Relaxed point defects in SrNb2O4 (Pmm2)

Each is one defect in a periodic cell, named by the atoms that it adds and removes. Nearby atoms may have rearranged, and its site needn't be the most stable one. Unless it was free, the lattice is the bulk crystal's, which may come from another functional.

One interstitial Nb atom (Nb17O32Sr8, charge +2, atomic moments summing to 0.9 μB), loosely relaxed in r2SCAN:
57
Lattice="-5.8768 -6.2784 5.0871 5.8768 -6.2784 5.0871 -5.8768 6.2784 5.0871" pbc="T T T"
Sr -0.183 0.001 0.594
O 0.079 -1.657 2.564
Sr -2.916 0 3.95
Nb -2.932 -3.155 4.222
Nb 0.005 -3.094 4.227
O -4.431 -4.463 5.021
O -4.432 4.463 5.021
O -1.433 -4.471 5.068
O 1.484 -4.417 5.062
O -4.365 -1.83 5.075
O -1.51 -1.823 5.091
O 1.419 -1.743 5.128
O -4.364 1.831 5.076
Sr 0.037 -6.278 6.109
Sr -5.628 0.001 6.098
Sr -0.239 0 6.12
Nb -7.332 -3.157 6.783
Nb -4.397 -3.206 6.765
Nb -1.476 -3.193 6.787
Nb 1.471 -3.118 6.789
Nb -7.332 3.157 6.783
Nb -4.397 3.207 6.765
O 0.031 -8.113 7.629
O 2.938 -8.149 7.591
O -2.951 -7.94 7.629
O -2.95 -4.617 7.628
O 0.032 -4.443 7.63
O 2.939 -4.407 7.592
O -5.834 -1.898 7.636
O -2.948 -1.936 7.633
O -8.789 -1.788 7.632
O -8.788 1.788 7.632
O -5.833 1.898 7.637
O -2.947 1.937 7.633
O -5.798 -4.621 7.65
O -0.038 -1.857 7.652
Nb -4.135 -6.278 7.961
Sr -3.07 0 9.079
Nb -0.001 -9.386 9.301
Nb -2.941 -9.315 9.334
Nb -5.872 -3.183 9.313
Nb -2.94 -3.241 9.333
Nb -0.002 -3.17 9.301
Nb -8.808 -3.123 9.309
Sr -8.795 0 9.39
O -1.531 -10.688 10.114
O -4.394 -1.861 10.149
O -1.532 -1.868 10.116
O -1.404 -8.054 10.222
O -7.385 -4.455 10.176
O -4.457 -4.535 10.213
O -1.403 -4.503 10.221
O -7.311 -1.807 10.157
Sr -2.894 -6.278 10.942
Nb -4.407 -3.161 11.876
Nb -7.352 -3.086 11.874
O -5.914 -4.422 12.74

One interstitial Nb atom (Nb17O32Sr8, charge +4, atomic moments summing to 0.9 μB), loosely relaxed in r2SCAN:
57
Lattice="-5.8768 -6.2784 5.0871 5.8768 -6.2784 5.0871 -5.8768 6.2784 5.0871" pbc="T T T"
Sr -0.147 0.051 0.671
O 0.03 -1.527 2.625
Sr -2.984 0.051 4.092
Nb -2.966 -3.081 4.286
Nb -0.04 -2.979 4.284
O -4.435 -4.434 5.074
O -1.461 -4.409 5.088
O 1.473 -4.296 5.068
O 1.402 -1.548 5.087
O -4.436 4.535 5.074
O -4.429 -1.789 5.181
O -1.546 -1.756 5.19
O -4.429 1.893 5.181
Sr 0.156 -6.228 5.819
Sr -0.142 0.051 6.334
Sr -5.836 0.052 6.41
Nb -4.422 -3.211 6.833
Nb -1.512 -3.171 6.831
Nb -7.383 -3.144 6.84
Nb 1.454 -3.055 6.837
Nb -7.382 3.246 6.841
Nb -4.42 3.315 6.834
O 2.883 -8.082 7.642
O 0.013 -8.002 7.629
O 0.014 -4.456 7.629
O 2.884 -4.374 7.643
O -3.06 -7.79 7.736
O -3.061 -4.665 7.731
O -5.846 -4.65 7.71
O -2.986 -1.952 7.699
O -5.868 -1.936 7.717
O -0.073 -1.859 7.718
O -8.809 -1.833 7.679
O -8.808 1.936 7.679
O -5.866 2.04 7.717
O -2.985 2.057 7.701
Nb -4.508 -6.227 8.58
Sr -1.37 -6.228 8.638
Sr -2.959 0.051 9.059
Sr -8.82 0.051 9.169
Nb -0.018 -9.331 9.367
Nb -2.966 -9.211 9.391
Nb -5.917 -3.199 9.369
Nb -2.965 -3.246 9.386
Nb -8.842 -3.094 9.373
Nb -0.018 -3.123 9.365
O -1.554 -10.633 10.155
O -4.474 -4.628 10.174
O -4.404 -1.883 10.154
O -7.338 -1.768 10.178
O -1.556 -1.823 10.156
O -1.422 -8.009 10.305
O -7.423 -4.42 10.277
O -1.42 -4.445 10.304
Nb -4.422 -3.123 11.923
Nb -7.389 -3.005 11.92
O -5.948 -4.317 12.806

One interstitial Nb atom (Nb17O32Sr8, charge -2, atomic moments summing to 0.8 μB), loosely relaxed in r2SCAN:
57
Lattice="-5.8768 -6.2784 5.0871 5.8768 -6.2784 5.0871 -5.8768 6.2784 5.0871" pbc="T T T"
O -2.916 -1.817 2.533
O 0.05 -1.838 2.552
O -0.967 0.769 2.637
Sr -2.787 0.08 3.985
Nb -2.896 -3.071 4.244
Nb 0.021 -3.093 4.253
O -4.385 -1.716 5.017
O -4.338 -4.413 5.063
O -1.451 -4.433 5.127
O 1.474 -4.437 5.132
O 1.502 -1.751 5.098
O -1.444 -1.739 5.136
O -4.35 1.847 5.098
O -4.39 4.507 5.102
Sr -5.835 -6.287 5.837
Sr -5.76 0.069 6.041
Sr 0.043 -6.214 6.163
Nb -7.322 -3.201 6.843
Nb -4.381 -3.056 6.757
Nb -1.497 -3.102 6.83
Nb 1.449 -3.05 6.813
Nb -7.306 3.169 6.829
Nb -4.371 3.158 6.823
O -8.802 -1.769 7.626
O -5.854 -1.683 7.563
O -2.913 1.846 7.642
O -2.937 -8.106 7.692
O 0.018 -8.057 7.705
O -3.029 -4.468 7.748
O -0.021 -4.396 7.688
O 2.79 -4.317 7.651
O -2.926 -1.808 7.717
O -0.034 -1.768 7.705
O -5.842 1.84 7.687
O -8.755 1.888 7.673
Nb -5.214 -4.843 8.494
Sr -2.624 -6.335 9.228
Sr -2.932 0.036 9.205
Sr -8.777 0.068 9.16
Nb 0.036 -9.391 9.333
Nb 0.022 -3.098 9.349
Nb -2.921 -9.406 9.365
Nb -2.931 -3.135 9.429
Nb -8.814 -3.043 9.35
Nb -5.96 -2.724 9.364
O -1.456 -10.754 10.157
O -1.378 -4.434 10.213
O -7.292 -4.305 10.193
O -1.458 -1.785 10.209
O -1.416 -8.113 10.253
O -4.305 -1.662 10.258
O -4.025 -4.795 10.388
O -7.516 -1.593 10.375
Sr -5.839 -6.252 11.25
Nb -7.334 -3.074 11.932
Nb -4.369 -3.138 11.881
O -5.847 -4.42 12.766

One interstitial O atom (Nb16O33Sr8, charge -2), loosely relaxed in r2SCAN:
57
Lattice="-5.8768 -6.2784 5.0871 5.8768 -6.2784 5.0871 -5.8768 6.2784 5.0871" pbc="T T T"
O 0.023 -2.099 2.51
O -2.853 -1.871 2.55
O -2.852 1.871 2.55
Sr -2.441 0 3.994
Nb 0.02 -3.269 4.238
Nb -2.919 -3.165 4.259
Nb 2.96 -3.164 4.259
O -1.493 -4.566 5.115
O 1.535 -4.565 5.116
O -4.42 -4.435 5.142
O -1.422 -1.942 5.136
O 1.462 -1.942 5.136
O -4.325 -1.751 5.055
O -4.324 1.751 5.055
O -4.421 4.435 5.141
Sr -5.858 0 5.88
Sr 0.021 -6.279 6.093
Sr -5.861 -6.278 6.483
Nb -1.454 -3.199 6.816
Nb 1.494 -3.198 6.816
Nb -7.341 -3.018 6.79
Nb -4.373 -3.016 6.789
Nb -7.341 3.017 6.789
Nb -4.373 3.015 6.788
O -2.984 -8.151 7.637
O -2.984 -4.407 7.638
O -5.854 -4.18 7.598
O -2.847 -1.803 7.634
O -5.858 -1.675 7.642
O -5.856 1.674 7.642
O -2.846 1.803 7.635
O 0.019 -8.053 7.691
O 0.021 -4.505 7.691
O 0.02 -1.893 7.654
O -5.87 -6.279 8.848
Sr -3.411 -6.279 9.074
Sr -8.934 0 9.203
Sr -2.787 0 9.204
Nb 0.021 -9.37 9.337
Nb 0.02 -3.187 9.336
Nb -8.795 -3.114 9.346
Nb -2.917 -3.114 9.346
Nb -5.857 -3.01 9.326
O -1.51 -8.031 10.145
O -1.509 -4.527 10.143
O -1.414 -10.714 10.227
O -7.298 -4.336 10.222
O -4.414 -4.338 10.223
O -1.415 -1.843 10.229
O -7.371 -1.713 10.204
O -4.343 -1.713 10.203
Sr -5.859 -6.278 11.152
Nb -7.331 -3.081 11.903
Nb -4.383 -3.081 11.903
O -2.988 -8.083 12.722
O -2.987 -4.474 12.722
O -5.857 -4.386 12.741

One interstitial O atom (Nb16O33Sr8, charge -4), loosely relaxed in r2SCAN:
57
Lattice="-5.8768 -6.2784 5.0871 5.8768 -6.2784 5.0871 -5.8768 6.2784 5.0871" pbc="T T T"
O -2.941 -1.75 2.595
O 0.024 -1.762 2.583
Sr -2.941 0.068 4.105
Nb 0 -3.042 4.246
Nb -2.972 -3.064 4.304
Nb 2.904 -3.106 4.264
O -1.382 -4.359 4.916
O -4.483 -4.426 5.107
O 1.44 -4.429 5.123
O -4.453 -1.669 5.081
O -1.508 -1.739 5.148
O 1.45 -1.734 5.112
O -4.419 1.81 5.128
O -4.422 4.505 5.134
Sr -5.845 -6.212 6.132
Sr -5.924 0.029 6.137
Sr -0.059 -6.253 6.16
Nb -1.542 -3.347 6.817
Nb -4.556 -3.073 6.81
Nb 1.405 -3.073 6.845
Nb -7.496 -3.019 6.812
Nb -4.394 3.152 6.812
O -2.171 -5.458 6.867
Nb -7.361 3.194 6.86
O -6.236 -4.391 7.521
O -2.944 -8.159 7.629
O 2.845 -4.36 7.649
O -0.056 -8.073 7.703
O 0.101 -4.447 7.744
O -2.94 -1.94 7.68
O -0.118 -1.851 7.715
O -5.981 -1.725 7.732
O -2.954 1.808 7.659
O -5.866 1.885 7.691
O -8.809 1.888 7.766
O -4.059 -4.461 8.222
Sr -2.793 -6.195 8.978
Nb -5.672 -3.22 9.24
Sr -2.981 -0.027 9.213
Nb -0.058 -9.361 9.366
Nb -8.818 -3.101 9.357
Nb -0.045 -3.128 9.382
Nb -2.966 -3.148 9.479
Sr -8.75 0.064 9.491
O -1.551 -10.722 10.204
O -1.526 -7.991 10.185
O -7.296 -4.508 10.166
O -7.298 -1.857 10.198
O -1.463 -4.479 10.293
O -4.417 -1.751 10.277
O -1.461 -1.718 10.266
O -4.316 -4.535 10.555
Sr -5.842 -6.269 11.261
Nb -7.34 -3.158 11.889
Nb -4.418 -3.1 12.004
O -3.052 -7.999 12.799
O -5.911 -4.445 12.842

One interstitial O atom (Nb16O33Sr8, charge -1, atomic moments summing to 0.9 μB), loosely relaxed in r2SCAN:
57
Lattice="-5.8768 -6.2784 5.0871 5.8768 -6.2784 5.0871 -5.8768 6.2784 5.0871" pbc="T T T"
O 0.02 -2.042 2.517
O -2.869 -1.867 2.551
O -2.868 1.868 2.552
Sr -2.606 0 4.032
Nb 0.02 -3.239 4.246
Nb -2.918 -3.159 4.259
O -1.48 -4.54 5.117
O 1.522 -4.54 5.119
O -4.411 -4.446 5.133
O -1.426 -1.901 5.127
O 1.468 -1.902 5.128
O -4.336 -1.762 5.065
O -4.335 1.761 5.066
O -4.411 4.446 5.133
Sr -5.857 0 5.937
Sr 0.021 -6.279 6.101
Sr -5.857 -6.277 6.337
Nb -1.453 -3.18 6.814
Nb 1.492 -3.181 6.815
Nb -7.34 -3.047 6.798
Nb -4.376 -3.046 6.798
Nb -7.34 3.047 6.799
Nb -4.375 3.046 6.798
O -2.969 -8.148 7.64
O -2.969 -4.41 7.64
O -5.857 -4.236 7.607
O -2.865 -1.813 7.636
O -5.859 -1.714 7.65
O -5.857 1.715 7.65
O -2.865 1.812 7.636
O 0.018 -8.074 7.685
O 0.019 -4.484 7.685
O 0.019 -1.876 7.658
O -5.862 -6.282 8.756
Sr -3.238 -6.279 9.116
Sr -8.881 0 9.196
Sr -2.839 -0.001 9.197
Nb -2.918 -9.438 9.347
Nb 0.02 -9.383 9.337
Nb 0.021 -3.174 9.337
Nb -8.795 -3.119 9.347
Nb -2.918 -3.12 9.347
Nb -5.857 -3.039 9.333
O -1.423 -10.725 10.218
O -1.501 -8.04 10.155
O -1.499 -4.516 10.153
O -7.302 -4.377 10.213
O -4.409 -4.378 10.214
O -1.425 -1.833 10.22
O -7.358 -1.739 10.207
O -4.356 -1.739 10.206
Sr -5.856 -6.279 11.188
Nb -7.33 -3.099 11.902
Nb -4.385 -3.099 11.902
O -2.971 -8.092 12.723
O -2.97 -4.465 12.723
O -5.857 -4.404 12.745

Sr in place of one Nb atom (Nb15O32Sr9, charge +1, atomic moments summing to 1.7 μB), loosely relaxed in r2SCAN:
56
Lattice="-5.8768 -6.2784 5.0871 5.8768 -6.2784 5.0871 -5.8768 6.2784 5.0871" pbc="T T T"
Sr 0.001 -0.028 0.971
O -2.868 -1.851 2.599
O -0.001 -1.815 2.62
O -2.907 1.867 2.58
Sr -2.932 0.011 4.098
Nb -2.902 -3.138 4.284
Nb 0.001 -3.138 4.288
Nb 2.904 -3.138 4.283
Nb -3.007 3.141 4.318
O -4.4 -1.803 5.05
O -4.399 -4.472 5.05
O -1.464 -4.477 5.136
O 1.468 -4.477 5.138
O -1.466 -1.798 5.138
O 1.467 -1.799 5.138
O -4.437 1.81 5.117
O -4.438 4.471 5.117
O -1.654 1.76 5.262
Sr 0 -6.27 6.112
Sr -5.875 0.031 6.059
Sr 0 -0.006 6.113
Nb -7.347 -3.138 6.708
Nb -4.405 -3.138 6.708
Nb -1.478 -3.138 6.834
Nb 1.479 -3.138 6.834
Nb -7.301 3.14 6.843
Nb -4.452 3.141 6.842
O -5.876 -4.442 7.442
O -5.877 -1.835 7.442
O 0 -8.168 7.575
O -3.008 -8.13 7.687
O -2.966 -4.412 7.666
O 0.001 -4.445 7.68
O -8.784 -1.864 7.667
O -2.967 -1.864 7.666
O 0 -1.831 7.68
O -5.876 1.818 7.707
O -8.744 1.854 7.687
O -3.008 1.854 7.687
Sr -2.949 -6.268 9.187
Sr -8.809 -0.008 9.185
Sr -2.949 -0.008 9.187
Nb 0.001 -9.416 9.273
Sr -5.876 -3.139 9.344
Nb 0 -3.138 9.342
Nb -2.868 -3.138 9.405
O -1.473 -10.751 10.135
O -1.475 -8.082 10.137
O -1.437 -4.468 10.204
O -1.438 -1.807 10.206
O -4.221 -4.518 10.349
O -4.222 -1.758 10.348
O -7.532 -1.757 10.351
Nb -7.502 -3.138 11.955
Nb -4.251 -3.138 11.955
O -5.876 -4.387 12.663

Sr in place of one Nb atom (Nb15O32Sr9, charge +3), loosely relaxed in r2SCAN:
56
Lattice="-5.8768 -6.2784 5.0871 5.8768 -6.2784 5.0871 -5.8768 6.2784 5.0871" pbc="T T T"
Sr 0.001 -0.043 0.979
O -2.874 -1.862 2.594
O 0 -1.815 2.648
O -2.828 1.909 2.624
Sr -2.929 0.001 4.084
Nb -2.892 -3.137 4.286
Nb 0.002 -3.137 4.317
Nb 2.894 -3.137 4.284
Nb -3.042 3.141 4.363
O -4.406 -4.464 5.029
O -4.408 -1.81 5.029
O -4.441 1.823 5.128
O -4.441 4.458 5.127
O -1.472 -4.471 5.16
O 1.477 -4.471 5.163
O -1.474 -1.804 5.162
O 1.477 -1.804 5.163
O -1.668 1.78 5.244
Sr 0 -6.265 6.1
Sr -5.876 0.046 6.07
Sr 0 -0.013 6.104
Nb -7.32 -3.138 6.634
Nb -4.431 -3.137 6.634
Nb -1.492 -3.138 6.851
Nb 1.493 -3.138 6.852
Nb -7.282 3.141 6.865
Nb -4.47 3.141 6.864
O -5.875 -4.425 7.417
O -5.877 -1.852 7.422
O -0.001 -8.176 7.537
O -3.003 -8.14 7.681
O -3.043 -4.37 7.707
O 0.002 -4.439 7.678
O -8.709 -1.905 7.71
O -3.042 -1.905 7.706
O 0.001 -1.839 7.678
O -5.876 1.819 7.736
O -8.75 1.865 7.682
O -3.003 1.865 7.682
Nb 0.001 -9.416 9.233
Sr -2.954 -6.277 9.173
Sr -8.805 0.002 9.171
Sr -2.956 0.001 9.173
Sr -5.877 -3.146 9.343
Nb 0.001 -3.138 9.342
Nb -2.833 -3.137 9.45
O -1.467 -10.743 10.114
O -1.468 -8.088 10.117
O -1.433 -4.455 10.214
O -1.435 -1.821 10.215
O -4.208 -4.497 10.33
O -7.544 -1.78 10.329
O -4.212 -1.782 10.326
Nb -7.505 -3.138 11.953
Nb -4.25 -3.138 11.954
O -5.877 -4.378 12.625

Sr in place of one Nb atom (Nb15O32Sr9, charge -3), loosely relaxed in r2SCAN:
56
Lattice="-5.8768 -6.2784 5.0871 5.8768 -6.2784 5.0871 -5.8768 6.2784 5.0871" pbc="T T T"
Sr 0.002 -0.005 0.965
O -2.884 -1.823 2.589
O 0.001 -1.816 2.591
Sr -2.936 0.019 4.097
Nb -2.919 -3.138 4.265
Nb 0 -3.138 4.258
Nb 2.921 -3.138 4.266
Nb -2.981 3.141 4.279
O -4.383 -4.502 5.074
O -1.454 -4.489 5.112
O 1.457 -4.488 5.113
O -4.384 -1.774 5.074
O -1.455 -1.787 5.114
O 1.456 -1.788 5.112
O -4.438 1.781 5.112
O -4.439 4.5 5.112
O -1.635 1.693 5.241
Sr 0.001 -6.328 6.113
Sr -5.875 0.007 6.052
Nb -7.368 -3.139 6.781
Nb -4.385 -3.138 6.78
Nb -1.468 -3.138 6.813
Nb 1.467 -3.138 6.813
Nb -7.338 3.14 6.823
Nb -4.414 3.14 6.822
O -5.877 -4.496 7.485
O -5.878 -1.781 7.484
O -2.908 -4.442 7.631
O 2.91 -4.442 7.631
O -2.909 -1.834 7.631
O -2.989 -8.102 7.677
O -0.001 -8.097 7.719
O 0 -4.458 7.671
O -0.001 -1.818 7.671
O -8.761 1.826 7.676
O -5.875 1.818 7.678
O -2.988 1.827 7.677
Sr -2.946 -6.26 9.185
Sr -8.814 -0.017 9.184
Sr -2.945 -0.016 9.185
Nb 0.001 -9.416 9.341
Nb 0 -3.138 9.347
Sr -5.876 -3.138 9.366
Nb -2.893 -3.138 9.367
O -1.49 -10.781 10.16
O -1.492 -8.052 10.162
O -1.436 -4.498 10.2
O -1.437 -1.778 10.202
O -4.238 -4.584 10.33
O -7.513 -1.69 10.33
O -4.24 -1.692 10.329
Sr -5.876 -6.226 11.2
Nb -7.379 -3.138 11.951
Nb -4.373 -3.138 11.952
O -2.967 -8.112 12.717
O -5.876 -4.457 12.806

Sr in place of one Nb atom (Nb15O32Sr9, charge +2, atomic moments summing to 0.8 μB), loosely relaxed in r2SCAN:
56
Lattice="-5.8768 -6.2784 5.0871 5.8768 -6.2784 5.0871 -5.8768 6.2784 5.0871" pbc="T T T"
Sr 0.002 -0.028 0.978
O -2.872 -1.862 2.598
O 0 -1.82 2.627
O -2.897 1.881 2.59
Sr -2.934 0.009 4.092
Nb -2.895 -3.138 4.289
Nb 0.001 -3.138 4.293
Nb 2.9 -3.138 4.29
Nb -3.022 3.141 4.324
O -4.404 -4.468 5.04
O -4.405 -1.808 5.039
O -1.466 -4.472 5.144
O 1.468 -4.471 5.144
O -1.467 -1.804 5.146
O 1.468 -1.804 5.144
O -4.441 1.812 5.116
O -4.442 4.47 5.116
O -1.664 1.767 5.255
Sr 0 -6.268 6.107
Sr -5.875 0.031 6.066
Sr 0 -0.008 6.107
Nb -7.326 -3.138 6.691
Nb -4.432 -3.138 6.678
Nb -1.498 -3.138 6.849
Nb 1.492 -3.138 6.847
Nb -7.29 3.14 6.844
Nb -4.461 3.141 6.841
O -5.872 -4.433 7.451
O -5.873 -1.843 7.451
O 0.001 -8.175 7.553
O -3.003 -8.141 7.685
O -2.988 -4.392 7.684
O -0.002 -4.432 7.669
O -8.774 -1.879 7.677
O -2.988 -1.883 7.684
O -0.003 -1.844 7.669
O -5.876 1.822 7.715
O -8.747 1.864 7.685
O -3.003 1.865 7.685
Sr -2.946 -6.272 9.182
Sr -8.811 -0.006 9.179
Sr -2.946 -0.004 9.182
Nb -0.001 -9.416 9.261
Nb 0.003 -3.138 9.343
Sr -5.877 -3.139 9.379
Nb -2.846 -3.137 9.422
O -1.47 -10.747 10.129
O -1.471 -8.086 10.131
O -1.43 -4.466 10.204
O -1.431 -1.809 10.206
O -4.207 -4.509 10.342
O -7.542 -1.765 10.343
O -4.209 -1.767 10.341
Nb -7.503 -3.138 11.952
Nb -4.249 -3.138 11.954
O -5.875 -4.38 12.641

Sr in place of one Nb atom (Nb15O32Sr9, charge -2, atomic moments summing to 0.8 μB), loosely relaxed in r2SCAN:
56
Lattice="-5.8768 -6.2784 5.0871 5.8768 -6.2784 5.0871 -5.8768 6.2784 5.0871" pbc="T T T"
Sr 0.002 -0.008 0.967
O -2.879 -1.834 2.596
O 0 -1.815 2.596
Sr -2.937 0.02 4.101
Nb -2.918 -3.138 4.278
Nb 0.001 -3.138 4.263
Nb 2.919 -3.138 4.278
Nb -2.984 3.141 4.277
O -4.389 -4.494 5.07
O -1.456 -4.485 5.115
O 1.459 -4.485 5.116
O -4.39 -1.781 5.07
O -1.457 -1.79 5.117
O 1.458 -1.79 5.116
O -4.437 1.787 5.112
O -4.438 4.494 5.111
O -1.64 1.717 5.253
Sr 0.001 -6.304 6.114
Sr -5.875 0.011 6.055
Nb -7.373 -3.138 6.773
Nb -4.381 -3.138 6.772
Nb -1.469 -3.138 6.818
Nb 1.469 -3.138 6.818
Nb -7.326 3.14 6.823
Nb -4.427 3.14 6.823
O -5.877 -4.473 7.473
O -5.878 -1.804 7.473
O -2.913 -4.443 7.635
O 2.917 -4.442 7.634
O -2.914 -1.834 7.635
O -2.995 -8.113 7.684
O -0.001 -8.12 7.673
O 0.001 -4.455 7.674
O -0.001 -1.821 7.674
O -8.755 1.837 7.683
O -5.876 1.817 7.684
O -2.995 1.838 7.684
Sr -2.944 -6.259 9.189
Sr -8.814 -0.017 9.188
Sr -2.944 -0.017 9.189
Nb 0.001 -9.416 9.327
Nb 0 -3.138 9.348
Sr -5.876 -3.138 9.354
Nb -2.892 -3.138 9.364
O -1.484 -10.773 10.156
O -1.485 -8.06 10.158
O -1.437 -4.492 10.199
O -1.438 -1.784 10.201
O -4.235 -4.561 10.341
O -7.518 -1.714 10.342
O -4.236 -1.716 10.341
Sr -5.876 -6.25 11.202
Nb -7.428 -3.138 11.948
Nb -4.324 -3.138 11.948
O -2.961 -8.112 12.721
O -5.876 -4.435 12.761

Sr in place of one O atom (Nb16O31Sr9, charge +2), loosely relaxed in r2SCAN:
56
Lattice="-5.8768 -6.2784 5.0871 5.8768 -6.2784 5.0871 -5.8768 6.2784 5.0871" pbc="T T T"
O -2.895 -1.692 2.59
O 0.077 -1.726 2.56
O -2.886 1.711 2.579
Sr -1.34 0.001 3.493
Nb 0.055 -3.084 4.29
Nb -2.894 -3.031 4.304
Nb -2.885 3.04 4.298
O 1.501 -4.469 5.109
O -4.324 -4.415 5.11
O -1.459 -4.408 5.088
O -4.321 4.423 5.084
O -4.412 -1.752 5.197
O 1.525 -1.785 5.174
O -1.383 -1.739 5.191
O -4.405 1.763 5.19
Sr -5.711 -6.296 5.772
Sr -0.102 -6.268 5.837
Sr -5.898 0.007 6.345
Nb -7.307 -3.178 6.842
Nb 1.522 -3.182 6.837
Nb -4.365 -3.14 6.849
Nb -1.441 -3.133 6.841
Nb -7.315 3.201 6.836
Nb -4.349 3.157 6.839
O -2.891 -8.111 7.661
O 0.012 -8.023 7.666
O 0.009 -4.523 7.657
O -2.908 -4.426 7.656
O -8.77 -1.916 7.7
O -5.858 -1.871 7.737
O -2.901 -1.854 7.689
O 0.063 -1.886 7.736
O -8.77 1.936 7.695
O -5.853 1.911 7.728
O -2.894 1.874 7.686
Sr 1.431 -6.269 8.592
Sr -8.764 0.01 9.107
Sr -2.905 -6.267 9.194
Sr -2.916 0.011 9.177
Nb -2.895 -9.397 9.384
Nb 0.033 -9.376 9.389
Nb -5.822 -3.165 9.376
Nb 0.033 -3.179 9.375
Nb -2.902 -3.142 9.38
O -1.421 -10.753 10.213
O -7.342 -1.846 10.177
O -4.371 -1.779 10.2
O -1.423 -1.791 10.191
O -1.434 -8.065 10.259
O -7.239 -4.511 10.272
O -4.36 -4.468 10.258
O -1.442 -4.474 10.257
Sr -5.77 -6.268 11.438
Nb -7.311 -3.125 11.934
Nb -4.356 -3.076 11.929
O -5.809 -4.381 12.828

Sr in place of one O atom (Nb16O31Sr9, charge -2), loosely relaxed in r2SCAN:
56
Lattice="-5.8768 -6.2784 5.0871 5.8768 -6.2784 5.0871 -5.8768 6.2784 5.0871" pbc="T T T"
Sr -0.156 -0.007 0.955
O -0.017 -1.831 2.546
Sr -2.946 -0.003 3.931
Nb -0.012 -3.135 4.229
Nb -2.937 -3.168 4.293
O -4.355 -1.754 4.987
O -1.521 -1.749 4.986
O 1.502 -4.44 5.068
O 1.423 -1.74 5.065
O -4.365 1.815 5.059
O -4.411 4.517 5.111
O -1.476 -4.559 5.182
O -4.404 -4.546 5.182
Sr 0.152 -6.282 6.049
Sr -5.637 -0.007 6.046
Sr -0.237 -0.011 6.045
Nb -7.358 -3.089 6.775
Nb -1.424 -3.052 6.811
Nb 1.485 -3.089 6.775
Nb -4.441 -3.047 6.814
Nb -7.344 3.105 6.784
Nb -4.402 3.155 6.787
Sr -2.951 -5.693 7.251
O 2.937 -8.181 7.602
O -2.941 -8.085 7.628
O 0.008 -8.106 7.638
O -5.92 -4.429 7.624
O 0.055 -4.432 7.632
O 2.944 -4.402 7.591
O -2.931 -1.798 7.638
O -5.854 1.809 7.65
O -2.939 1.854 7.631
O -5.956 -1.732 7.705
O 0.084 -1.726 7.71
Sr -8.82 -0.013 9.198
Sr -2.945 -0.015 9.161
Nb 0.012 -9.409 9.313
Nb -2.938 -9.346 9.311
Nb -2.936 -3.253 9.264
Nb -8.817 -3.102 9.314
Nb -5.874 -3.125 9.291
Nb 0.005 -3.123 9.292
O -7.388 -4.466 10.142
O -1.499 -10.717 10.152
O -1.424 -8.02 10.154
O -4.478 -4.531 10.178
O -1.392 -4.531 10.183
O -7.343 -1.764 10.194
O -4.398 -1.818 10.173
O -1.49 -1.825 10.167
Sr -2.936 -6.255 10.843
Nb -4.416 -3.17 11.87
Nb -7.354 -3.123 11.871
O -2.935 -8.008 12.665
O -5.903 -4.469 12.736
O -2.941 -4.537 12.692

Sr in place of one O atom (Nb16O31Sr9, charge -4), loosely relaxed in r2SCAN:
56
Lattice="-5.8768 -6.2784 5.0871 5.8768 -6.2784 5.0871 -5.8768 6.2784 5.0871" pbc="T T T"
Sr -0.148 -0.004 0.95
O -0.006 -1.807 2.551
Sr -2.945 -0.001 3.983
Nb -0.012 -3.129 4.227
Nb -2.928 -3.164 4.285
O -4.355 -1.743 4.99
O -1.511 -1.731 4.978
O 1.503 -4.461 5.067
O 1.42 -1.75 5.079
O -4.366 1.811 5.071
O -4.406 4.532 5.109
O -4.4 -4.574 5.172
O -1.478 -4.581 5.169
Sr 0.162 -6.282 6.022
Sr -5.634 -0.016 6.092
Sr -0.225 -0.011 6.084
Nb -7.367 -3.104 6.778
Nb -4.457 -3.075 6.805
Nb -1.422 -3.059 6.794
Nb 1.492 -3.103 6.775
Nb -7.337 3.124 6.776
Nb -4.4 3.168 6.786
Sr -2.898 -5.691 7.19
O -2.946 -8.064 7.648
O -0.003 -8.075 7.643
O 2.94 -8.148 7.596
O -5.949 -4.455 7.639
O 0.053 -4.451 7.63
O 2.938 -4.435 7.602
O -2.946 -1.84 7.636
O -2.941 1.864 7.635
O -5.97 -1.744 7.716
O 0.097 -1.735 7.717
O -5.854 1.817 7.658
Sr -2.939 -0.033 9.127
Sr -8.842 -0.004 9.155
Nb -2.938 -9.356 9.311
Nb 0.02 -9.405 9.312
Nb -2.945 -3.283 9.259
Nb -8.818 -3.101 9.315
Nb -5.894 -3.129 9.301
Nb 0.012 -3.128 9.291
O -1.496 -10.739 10.148
O -1.416 -8.032 10.168
O -7.396 -4.468 10.164
O -4.513 -4.511 10.232
O -1.366 -4.519 10.215
O -4.416 -1.808 10.159
O -1.461 -1.804 10.155
O -7.355 -1.741 10.196
Sr -2.929 -6.24 10.745
Nb -7.362 -3.106 11.877
Nb -4.421 -3.147 11.871
O -2.935 -8.009 12.662
O -5.908 -4.455 12.746
O -2.94 -4.522 12.685
